Relaxed crystal structures

ScRh6P4 (P-6), relaxed in r2SCAN:
{"group": "P-6", "cell": {"a": 6.949, "c": 3.682}, "sites": [["Sc", "1a", 0, 0, 0], ["Rh", "3j", 0.4947, 0.0661, 0], ["Rh", "3k", 0.1737, 0.7842, 0.5], ["P", "1c", "1/3", "2/3", 0], ["P", "3k", 0.3649, 0.1703, 0.5]]}

Ru2P (Pnma), relaxed in r2SCAN:
{"group": "Pnma", "cell": {"a": 5.843, "b": 3.861, "c": 6.99}, "sites": [["Ru", "4c", 0.8613, 0.25, 0.0788], ["Ru", "4c", 0.9867, 0.25, 0.6503], ["P", "4c", 0.2499, 0.25, 0.1109]]}

LaRh6P4 (P-6), relaxed in r2SCAN:
{"group": "P-6", "cell": {"a": 6.984, "c": 3.809}, "sites": [["La", "1a", 0, 0, 0], ["Rh", "3j", 0.5088, 0.0639, 0], ["Rh", "3k", 0.185, 0.7859, 0.5], ["P", "1c", "1/3", "2/3", 0], ["P", "3k", 0.3822, 0.1813, 0.5]]}

YRh6P4 (P-6), relaxed in r2SCAN:
{"group": "P-6", "cell": {"a": 6.958, "c": 3.755}, "sites": [["Y", "1a", 0, 0, 0], ["Rh", "3j", 0.4966, 0.065, 0], ["Rh", "3k", 0.1764, 0.7818, 0.5], ["P", "1c", "1/3", "2/3", 0], ["P", "3k", 0.3709, 0.1725, 0.5]]}

ScCo6P4 (P-6m2), relaxed in r2SCAN:
{"group": "P-6m2", "cell": {"a": 6.461, "c": 3.434}, "sites": [["Sc", "1a", 0, 0, 0], ["Co", "3j", 0.5341, 0.4659, 0], ["Co", "3k", 0.2003, 0.7997, 0.5], ["P", "1c", "1/3", "2/3", 0], ["P", "3k", 0.8132, 0.1868, 0.5]]}

ScIr6P4 (P-6), relaxed in r2SCAN:
{"group": "P-6", "cell": {"a": 6.955, "c": 3.815}, "sites": [["Sc", "1a", 0, 0, 0], ["Ir", "3j", 0.4789, 0.0612, 0], ["Ir", "3k", 0.16, 0.7736, 0.5], ["P", "1c", "1/3", "2/3", 0], ["P", "3k", 0.3585, 0.1568, 0.5]]}

ScNi3Ru3P4 (P-6m2), relaxed in r2SCAN:
{"group": "P-6m2", "cell": {"a": 6.873, "c": 3.455}, "sites": [["Sc", "1a", 0, 0, 0], ["Ni", "3j", 0.5404, 0.4596, 0], ["Ru", "3k", 0.1974, 0.8026, 0.5], ["P", "1c", "1/3", "2/3", 0], ["P", "3k", 0.8143, 0.1857, 0.5]]}

YNi3Ru3P4 (P-6m2), relaxed in r2SCAN:
{"group": "P-6m2", "cell": {"a": 6.895, "c": 3.542}, "sites": [["Y", "1a", 0, 0, 0], ["Ni", "3j", 0.54, 0.46, 0], ["Ru", "3k", 0.2001, 0.7999, 0.5], ["P", "1c", "1/3", "2/3", 0], ["P", "3k", 0.8118, 0.1882, 0.5]]}

YCo6P4 (P-6m2), no spin, relaxed in r2SCAN:
{"group": "P-6m2", "cell": {"a": 6.477, "c": 3.503}, "sites": [["Y", "1a", 0, 0, 0], ["Co", "3j", 0.5334, 0.4666, 0], ["Co", "3k", 0.2026, 0.7974, 0.5], ["P", "1c", "1/3", "2/3", 0], ["P", "3k", 0.8085, 0.1915, 0.5]]}

ScNi3Ru3P4 (P-6), relaxed in r2SCAN:
{"group": "P-6", "cell": {"a": 6.731, "c": 3.558}, "sites": [["Sc", "1a", 0, 0, 0], ["Ru", "3j", 0.5182, 0.0601, 0], ["Ni", "3k", 0.1889, 0.7998, 0.5], ["P", "1c", "1/3", "2/3", 0], ["P", "3k", 0.3693, 0.1827, 0.5]]}

ScNi3Ru3P4 (Pm), relaxed in PBEsol:
{"group": "Pm", "cell": {"a": 6.624, "b": 3.534, "c": 6.802, "beta": 119.14}, "sites": [["Sc", "1a", 0, 0, 0], ["Ni", "1a", 0.5432, 0, 0.4828], ["Ru", "1a", 0.5289, 0, 0.083], ["Ni", "1a", 0.9332, 0, 0.4941], ["Ni", "1b", 0.1918, 0.5, 0.8057], ["Ru", "1b", 0.1917, 0.5, 0.4006], ["Ru", "1b", 0.5952, 0.5, 0.8005], ["P", "1a", 0.3263, 0, 0.6736], ["P", "1b", 0.8031, 0.5, 0.1873], ["P", "1b", 0.8164, 0.5, 0.6343], ["P", "1b", 0.3665, 0.5, 0.1861]]}

ScNi3Os3P4 (P-6), relaxed in PBEsol:
{"group": "P-6", "cell": {"a": 6.717, "c": 3.604}, "sites": [["Sc", "1a", 0, 0, 0], ["Os", "3j", 0.5001, 0.0623, 0], ["Ni", "3k", 0.1823, 0.7886, 0.5], ["P", "1c", "1/3", "2/3", 0], ["P", "3k", 0.3652, 0.1789, 0.5]]}

ScNi3Ru3P4 (Amm2), relaxed in PBEsol:
{"group": "Amm2", "cell": {"a": 3.548, "b": 6.697, "c": 11.696}, "sites": [["Sc", "2a", 0, 0, 0], ["Ru", "2a", 0, 0, 0.5347], ["Ni", "4d", 0, 0.2993, 0.2271], ["Ni", "2b", 0.5, 0, 0.1884], ["Ru", "4e", 0.5, 0.2971, 0.8903], ["P", "2a", 0, 0, 0.3241], ["P", "2b", 0.5, 0, 0.8061], ["P", "4e", 0.5, 0.2805, 0.088]]}

ScNi3Ru3P4 (Pm), relaxed in PBEsol:
{"group": "Pm", "cell": {"a": 6.682, "b": 3.568, "c": 6.681, "beta": 119.8}, "sites": [["Sc", "1a", 0, 0, 0], ["Ni", "1a", 0.5439, 0, 0.4978], ["Ru", "1a", 0.5229, 0, 0.0796], ["Ru", "1a", 0.9329, 0, 0.4961], ["Ni", "1b", 0.2014, 0.5, 0.8118], ["Ru", "1b", 0.2092, 0.5, 0.4139], ["Ni", "1b", 0.6161, 0.5, 0.8219], ["P", "1a", 0.3426, 0, 0.6821], ["P", "1b", 0.8148, 0.5, 0.203], ["P", "1b", 0.8156, 0.5, 0.6442], ["P", "1b", 0.3736, 0.5, 0.1922]]}

LuNi3Ru3P4 (Pm), relaxed in PBEsol:
{"group": "Pm", "cell": {"a": 6.678, "b": 3.607, "c": 6.698, "beta": 119.67}, "sites": [["Lu", "1a", 0, 0, 0], ["Ni", "1a", 0.546, 0, 0.493], ["Ru", "1a", 0.5244, 0, 0.0746], ["Ru", "1a", 0.9348, 0, 0.4884], ["Ni", "1b", 0.2038, 0.5, 0.8062], ["Ru", "1b", 0.2138, 0.5, 0.4132], ["Ni", "1b", 0.6146, 0.5, 0.8164], ["P", "1a", 0.3448, 0, 0.6778], ["P", "1b", 0.8153, 0.5, 0.2009], ["P", "1b", 0.8153, 0.5, 0.6357], ["P", "1b", 0.3779, 0.5, 0.1884]]}

ScRu3Pd3P4 (P-6), relaxed in r2SCAN:
{"group": "P-6", "cell": {"a": 7.022, "c": 3.688}, "sites": [["Sc", "1a", 0, 0, 0], ["Pd", "3j", 0.5156, 0.0682, 0], ["Ru", "3k", 0.1873, 0.7952, 0.5], ["P", "1c", "1/3", "2/3", 0], ["P", "3k", 0.3495, 0.1699, 0.5]]}

ScNi3Ru3P4 (Pm), relaxed in r2SCAN:
{"group": "Pm", "cell": {"a": 6.724, "b": 3.58, "c": 6.715, "beta": 119.75}, "sites": [["Sc", "1a", 0, 0, 0], ["Ni", "1a", 0.5457, 0, 0.5029], ["Ru", "1a", 0.5171, 0, 0.0785], ["Ru", "1a", 0.9308, 0, 0.4942], ["Ni", "1b", 0.1982, 0.5, 0.8097], ["Ru", "1b", 0.2093, 0.5, 0.4136], ["Ni", "1b", 0.6179, 0.5, 0.8242], ["P", "1a", 0.3408, 0, 0.6819], ["P", "1b", 0.8159, 0.5, 0.2023], ["P", "1b", 0.8147, 0.5, 0.6452], ["P", "1b", 0.3689, 0.5, 0.1886]]}
